Relaxed structures from a DFT study of the reaction SnH4(g) → SnH3* + H* (dissociative adsorption) at two bonded surface atoms (bare Si and bare Si) on otherwise H-covered Si(110)

They can include metastable forms and reference structures, such as a clean host or a free molecule. Learned potentials proposed many of the starting structures, and made any amorphous part.

A slab (H26Si60Sn), relaxed in r2SCAN+rVV10 with the first 24 atoms held:
87
Lattice="11.5311 0 0 0 10.8716 0 0 0 25" pbc="T T F"
H 0 0.499 6
H 3.844 0.499 6
H 7.687 0.499 6
H 1.922 3.578 6
H 5.766 3.578 6
H 9.609 3.578 6
H 0 5.934 6
H 3.844 5.934 6
H 7.687 5.934 6
H 1.922 9.014 6
H 5.766 9.014 6
H 9.609 9.014 6
Si 0 1.359 7.217
Si 3.844 1.359 7.217
Si 7.687 1.359 7.217
Si 1.922 2.718 7.217
Si 5.766 2.718 7.217
Si 9.609 2.718 7.217
Si 0 6.795 7.217
Si 3.844 6.795 7.217
Si 7.687 6.795 7.217
Si 1.922 8.154 7.217
Si 5.766 8.154 7.217
Si 9.609 8.154 7.217
Si 7.687 0.003 9.13
Si 1.923 4.081 9.125
Si 5.767 4.073 9.138
Si 9.609 4.077 9.13
Si -0.001 5.435 9.128
Si 3.848 5.434 9.13
Si 7.687 5.433 9.13
Si 1.921 9.513 9.131
Si 5.77 9.512 9.129
Si 9.604 9.512 9.132
Si 3.845 10.866 9.124
Si 11.528 10.87 9.131
Si 3.854 1.374 11.029
Si 7.681 1.363 11.047
Si 11.527 1.366 11.044
Si 1.921 2.721 11.042
Si 11.527 6.799 11.043
Si 1.927 8.147 11.046
Si 5.772 8.144 11.042
Si 5.771 2.739 11.079
Si 9.603 2.722 11.051
Si 3.851 6.788 11.053
Si 7.686 6.776 11.06
Si 9.602 8.151 11.053
Si 1.92 4.107 12.943
Si 3.857 10.84 12.926
Si 7.692 0.025 12.977
Si 11.529 0.002 12.959
Si 9.601 4.075 12.978
Si 3.866 5.429 12.974
Si 7.66 5.413 12.985
Si 11.515 5.442 12.961
Si 1.914 9.514 12.96
Si 5.792 9.509 12.954
Si 9.602 9.521 12.965
Si 5.751 4.015 13.067
Si 3.998 1.605 14.6
Si 1.936 2.717 14.835
Si 0.01 1.37 14.865
Si 7.612 1.422 14.864
Si 9.595 2.693 14.879
Si 3.839 6.805 14.882
Si 7.689 6.8 14.886
Si 11.523 6.808 14.871
Si 1.917 8.145 14.865
Si 5.765 8.143 14.868
Si 9.603 8.154 14.874
Si 5.813 2.938 15.196
H 3.817 0.371 15.811
H 0.051 0.502 16.086
H 7.695 0.507 16.05
H 2.002 3.569 16.062
H 9.621 3.574 16.089
H 0.003 5.937 16.088
H 3.831 5.955 16.11
H 7.692 5.954 16.118
H 1.903 9.024 16.079
H 5.764 9.031 16.079
H 9.609 9.022 16.093
Sn 4.118 0.464 17.598
H 5.792 0.66 17.774
H 3.172 1.777 18.116
H 3.528 9.828 18.135
